Relaxed surfaces of AgIn3As2Te2 (P-4m2)

Miller indices refer to the conventional cell with roughly a = 4.5 Å, c = 12.9 Å. A slab's termination, or an adsorbate's site, needn't be the most stable one. Unless it was free, the lattice is the bulk crystal's, which may come from another functional.

A (114) slab (5 Ag, 10 As, 15 In and 10 Te atoms), relaxed in r2SCAN+rVV10:
40
Lattice="6.135 0 0 0 17.6094 0 0 0 23.4955" pbc="T T F"
Te 1.417 6.814 6.499
Te 1.645 11.51 7.082
As 1.654 2.423 7.151
As 1.68 15.837 7.223
In 0.387 4.626 7.74
Ag 0.54 9.056 7.73
In 0.298 13.782 7.927
In 0.344 0.346 7.957
Ag 2.478 7.044 9.008
In 2.987 2.466 9.436
Te 4.472 9.079 9.36
Te 4.372 4.907 9.472
In 3 11.432 9.538
As 4.503 0.308 9.646
As 4.489 13.625 9.639
In 2.943 15.787 9.564
Te 1.485 6.988 11.645
Ag 5.935 4.785 11.748
In 6.018 9.273 11.683
As 1.462 11.418 11.704
In 6.086 13.59 11.748
In 6.018 0.296 11.812
As 1.462 15.761 11.792
Te 1.485 2.582 11.851
As 4.503 9.262 13.849
In 2.943 11.392 13.932
As 4.489 13.555 13.856
Te 4.372 4.663 14.023
In 3 15.747 13.958
Te 4.472 0.49 14.135
In 2.987 7.104 14.059
Ag 2.478 2.526 14.487
In 0.344 9.224 15.539
In 0.298 13.398 15.568
Ag 0.54 0.514 15.766
In 0.387 4.944 15.755
As 1.654 7.146 16.344
As 1.68 11.342 16.273
Te 1.645 15.669 16.414
Te 1.417 2.755 16.997

A (114) slab (8 Ag, 16 As, 24 In and 16 Te atoms), relaxed in r2SCAN+rVV10 with the first 22 atoms held:
64
Lattice="6.135 0 0 0 17.6094 0 0 0 30.0963" pbc="T T F"
Te 1.534 7.043 11.803
As 1.534 11.463 11.82
In 0 9.339 11.895
In 3.068 15.703 13.801
Te 4.601 0.389 13.893
Ag 3.068 2.648 13.948
In 3.068 11.452 13.948
As 4.601 13.579 13.876
Te 4.601 4.906 14.003
As 4.601 9.325 14.02
In 3.068 7.201 14.095
In 0 13.566 16.001
Ag 0 0.51 16.148
In 0 9.315 16.148
As 1.534 11.442 16.076
Te 1.534 15.861 16.093
Te 1.534 2.768 16.204
As 1.534 7.188 16.22
In 0 5.064 16.296
In 3.068 11.428 18.201
As 4.601 9.304 18.276
Te 4.601 13.724 18.293
Te 1.531 6.871 6.608
As 1.703 2.438 6.986
As 1.74 15.771 7.092
Te 1.754 11.446 7.152
In 0.453 4.626 7.688
In 0.442 0.32 7.789
Ag 0.57 9.054 7.882
In 0.383 13.732 7.907
Ag 2.516 7.099 9.159
In 3.071 2.452 9.251
Te 4.418 4.911 9.405
In 3.061 15.746 9.404
As 4.591 0.294 9.472
Te 4.571 9.071 9.574
In 3.061 11.404 9.635
As 4.582 13.584 9.628
In 0.028 0.271 11.604
Te 1.553 2.605 11.639
Ag 6.026 4.802 11.621
As 1.579 15.742 11.622
In 0.019 13.626 11.76
In 3.086 7.141 18.336
Te 4.62 0.553 18.458
In 3.096 2.887 18.493
As 4.647 5.025 18.474
Ag 2.959 15.965 18.475
As 1.514 7.183 20.468
In 6.129 9.363 20.462
Te 1.503 11.696 20.522
As 1.523 2.863 20.625
In 6.128 5.021 20.693
Te 1.351 15.856 20.691
In 0.003 0.706 20.845
Ag 5.583 13.668 20.938
In 3.451 7.035 22.189
Ag 3.638 11.713 22.215
In 3.509 2.838 22.307
In 3.521 16.141 22.408
Te 4.822 9.321 22.944
As 4.808 4.996 23.004
As 4.77 0.72 23.11
Te 4.599 13.896 23.488
